Relaxed structures: Ag2Nb3Se6Te

Films of Ag2Nb3Se6Te with (010) faces were cut to different thicknesses. Each has the bulk's composition, and bare surfaces. Indices refer to the conventional cell of the ordered crystal (Amm2). The in-plane lattice was held at the bulk's, and all atoms relaxed.

Ag2Nb3Se6Te (Amm2), relaxed in PBEsol:
{"group": "Amm2", "cell": {"a": 8.588, "b": 10.153, "c": 5.889}, "sites": [["Ag", "4d", 0, 0.1875, 0.0008], ["Nb", "2b", 0.5, 0, 0.9425], ["Nb", "4e", 0.5, 0.1714, 0.4273], ["Se", "4c", 0.3165, 0, 0.6012], ["Se", "8f", 0.3006, 0.1672, 0.0982], ["Te", "2a", 0, 0, 0.6182]]}

The (010) surface of Ag2Nb3Se6Te (Amm2), 5.1 Å film, relaxed in r2SCAN:
12
Lattice="6.0083 0 0 0 8.6431 0 0 0 16.8064" pbc="T T F"
Se 2.393 2.489 6.445
Se 2.393 6.154 6.445
Nb 0.876 4.322 6.923
Ag 2.809 0 7.015
Te 5.341 0 8.403
Se 5.296 2.774 8.403
Nb 3.101 4.322 8.403
Se 5.296 5.869 8.403
Ag 2.809 0 9.792
Nb 0.876 4.322 9.883
Se 2.393 2.489 10.362
Se 2.393 6.154 10.362

The (010) surface of Ag2Nb3Se6Te (Amm2), 5.1 Å film, relaxed in PBEsol:
12
Lattice="5.8884 0 0 0 8.5882 0 0 0 16.8064" pbc="T T F"
Se 2.429 2.521 6.526
Se 2.429 6.067 6.526
Ag 2.522 0 7.048
Nb 0.797 4.294 7.013
Te 5.185 0 8.403
Se 5.251 2.669 8.403
Nb 3.216 4.294 8.403
Se 5.251 5.919 8.403
Ag 2.522 0 9.759
Nb 0.797 4.294 9.793
Se 2.429 2.521 10.281
Se 2.429 6.067 10.281

The (010) surface of Ag2Nb3Se6Te (Amm2), 10.2 Å film, relaxed in r2SCAN:
24
Lattice="6.0083 0 0 0 8.6431 0 0 0 21.8828" pbc="T T F"
Se 2.47 2.382 6.594
Se 2.47 6.261 6.594
Nb 1.001 4.322 6.905
Ag 2.083 0 7.76
Se 5.397 2.769 8.229
Se 5.397 5.874 8.229
Nb 3.295 4.322 8.318
Te 5.326 0 8.584
Nb 0.48 4.322 10.024
Se 2.468 2.665 10.149
Se 2.468 5.978 10.149
Ag 3.12 0 10.546
Ag 0.116 0 11.336
Se 5.472 2.665 11.734
Se 5.472 5.978 11.734
Nb 3.484 4.322 11.859
Te 2.321 0 13.299
Nb 0.291 4.322 13.565
Se 2.393 2.769 13.654
Se 2.393 5.874 13.654
Ag 5.087 0 14.123
Nb 4.006 4.322 14.978
Se 5.474 2.382 15.289
Se 5.474 6.261 15.289

The (010) surface of Ag2Nb3Se6Te (Amm2), 10.2 Å film, relaxed in PBEsol:
24
Lattice="5.8884 0 0 0 8.5882 0 0 0 21.8828" pbc="T T F"
Se 2.422 2.353 6.688
Se 2.422 6.235 6.688
Nb 0.953 4.294 6.94
Ag 2.066 0 7.794
Se 5.301 2.737 8.275
Se 5.301 5.851 8.275
Nb 3.244 4.294 8.372
Te 5.226 0 8.634
Nb 0.478 4.294 10.053
Se 2.426 2.621 10.153
Se 2.426 5.968 10.153
Ag 2.994 0 10.531
Ag 0.049 0 11.351
Se 5.37 2.621 11.73
Se 5.37 5.968 11.73
Nb 3.423 4.294 11.83
Te 2.282 0 13.249
Nb 0.3 4.294 13.511
Se 2.357 2.737 13.607
Se 2.357 5.851 13.607
Ag 5.011 0 14.088
Nb 3.897 4.294 14.943
Se 5.366 2.353 15.194
Se 5.366 6.235 15.194

The (010) surface of Ag2Nb3Se6Te (Amm2), 15.2 Å film, relaxed in r2SCAN:
36
Lattice="6.0083 0 0 0 8.6431 0 0 0 26.9591" pbc="T T F"
Se 2.44 2.402 6.542
Se 2.44 6.241 6.542
Nb 0.96 4.322 6.884
Ag 2.073 0 7.679
Se 5.378 2.761 8.222
Se 5.378 5.882 8.222
Nb 3.278 4.322 8.298
Te 5.332 0 8.539
Nb 0.47 4.322 10.035
Se 2.442 2.64 10.083
Se 2.442 6.003 10.083
Ag 3.056 0 10.486
Ag 0.084 0 11.384
Se 5.465 2.632 11.733
Nb 3.486 4.322 11.723
Se 5.465 6.011 11.733
Te 2.332 0 13.48
Se 2.426 2.757 13.48
Nb 0.369 4.322 13.48
Se 2.426 5.886 13.48
Se 5.465 2.632 15.226
Nb 3.486 4.322 15.236
Se 5.465 6.011 15.226
Ag 0.084 0 15.575
Ag 3.056 0 16.473
Se 2.442 2.64 16.876
Nb 0.47 4.322 16.924
Se 2.442 6.003 16.876
Te 5.332 0 18.42
Se 5.378 2.761 18.737
Nb 3.278 4.322 18.661
Se 5.378 5.882 18.737
Ag 2.073 0 19.28
Nb 0.96 4.322 20.075
Se 2.44 2.402 20.417
Se 2.44 6.241 20.417

The (010) surface of Ag2Nb3Se6Te (Amm2), 15.2 Å film, relaxed in PBEsol:
36
Lattice="5.8884 0 0 0 8.5882 0 0 0 26.9591" pbc="T T F"
Se 2.387 2.372 6.695
Se 2.387 6.217 6.695
Nb 0.903 4.294 6.97
Ag 2.056 0 7.789
Se 5.277 2.726 8.31
Se 5.277 5.863 8.31
Nb 3.228 4.294 8.396
Te 5.233 0 8.664
Se 2.399 2.594 10.134
Nb 0.468 4.294 10.088
Se 2.399 5.994 10.134
Ag 2.943 0 10.556
Ag 0.032 0 11.473
Nb 3.431 4.294 11.737
Se 5.369 2.594 11.765
Se 5.369 5.994 11.765
Te 2.284 0 13.48
Se 2.398 2.731 13.48
Nb 0.375 4.294 13.48
Se 2.398 5.857 13.48
Se 5.369 2.594 15.194
Nb 3.431 4.294 15.222
Se 5.369 5.994 15.194
Ag 0.032 0 15.486
Ag 2.943 0 16.403
Se 2.399 2.594 16.825
Se 2.399 5.994 16.825
Nb 0.468 4.294 16.871
Te 5.233 0 18.295
Se 5.277 2.726 18.649
Nb 3.228 4.294 18.563
Se 5.277 5.863 18.649
Ag 2.056 0 19.17
Nb 0.903 4.294 19.989
Se 2.387 2.372 20.264
Se 2.387 6.217 20.264
